Relaxed crystal structures

EuCdPb (P63mc), relaxed in r2SCAN:
{"group": "P6_3mc", "cell": {"a": 5.026, "c": 7.961}, "sites": [["Eu", "2a", 0, 0, 0], ["Cd", "2b", "1/3", "2/3", 0.2005], ["Pb", "2b", "1/3", "2/3", 0.7916]]}

Eu2Pd2Cd (Immm), relaxed in r2SCAN:
{"group": "Immm", "cell": {"a": 4.562, "b": 5.939, "c": 8.822}, "sites": [["Eu", "4j", 0.5, 0, 0.2982], ["Cd", "2a", 0, 0, 0], ["Pd", "4h", 0, 0.2308, 0.5]]}

Eu2Pt2Cd (Immm), relaxed in r2SCAN:
{"group": "Immm", "cell": {"a": 4.537, "b": 5.931, "c": 8.746}, "sites": [["Eu", "4j", 0.5, 0, 0.299], ["Cd", "2a", 0, 0, 0], ["Pt", "4h", 0, 0.2273, 0.5]]}

EuPtCd (Pnma), relaxed in r2SCAN:
{"group": "Pnma", "cell": {"a": 7.367, "b": 4.331, "c": 8.671}, "sites": [["Eu", "4c", 0.0384, 0.25, 0.679], ["Cd", "4c", 0.1381, 0.25, 0.0617], ["Pt", "4c", 0.2561, 0.25, 0.3713]]}

Eu2Au2Cd (Immm), relaxed in r2SCAN:
{"group": "Immm", "cell": {"a": 4.498, "b": 6.562, "c": 8.77}, "sites": [["Eu", "4j", 0.5, 0, 0.2932], ["Cd", "2a", 0, 0, 0], ["Au", "4h", 0, 0.2168, 0.5]]}

Eu2CdN2 (I4/mmm), relaxed in r2SCAN:
{"group": "I4/mmm", "cell": {"a": 3.6, "c": 13.68}, "sites": [["Eu", "4e", 0, 0, 0.3393], ["Cd", "2a", 0, 0, 0], ["N", "4e", 0, 0, 0.1642]]}

Sr2CdN2 (I4/mmm), no spin, relaxed in r2SCAN:
{"group": "I4/mmm", "cell": {"a": 3.855, "c": 13.671}, "sites": [["Sr", "4e", 0, 0, 0.3352], ["Cd", "2a", 0, 0, 0], ["N", "4e", 0, 0, 0.1499]]}

EuPd2Cd2 (I4/mmm), relaxed in r2SCAN:
{"group": "I4/mmm", "cell": {"a": 4.227, "c": 12.338}, "sites": [["Eu", "2a", 0, 0, 0], ["Cd", "4d", 0, 0.5, 0.25], ["Pd", "4e", 0, 0, 0.3939]]}

EuRh2Cd2 (I4/mmm), relaxed in r2SCAN:
{"group": "I4/mmm", "cell": {"a": 4.274, "c": 11.609}, "sites": [["Eu", "2a", 0, 0, 0], ["Cd", "4d", 0, 0.5, 0.25], ["Rh", "4e", 0, 0, 0.3953]]}

EuPt2Cd2 (I4/mmm), relaxed in r2SCAN:
{"group": "I4/mmm", "cell": {"a": 4.186, "c": 12.508}, "sites": [["Eu", "2a", 0, 0, 0], ["Cd", "4d", 0, 0.5, 0.25], ["Pt", "4e", 0, 0, 0.3969]]}
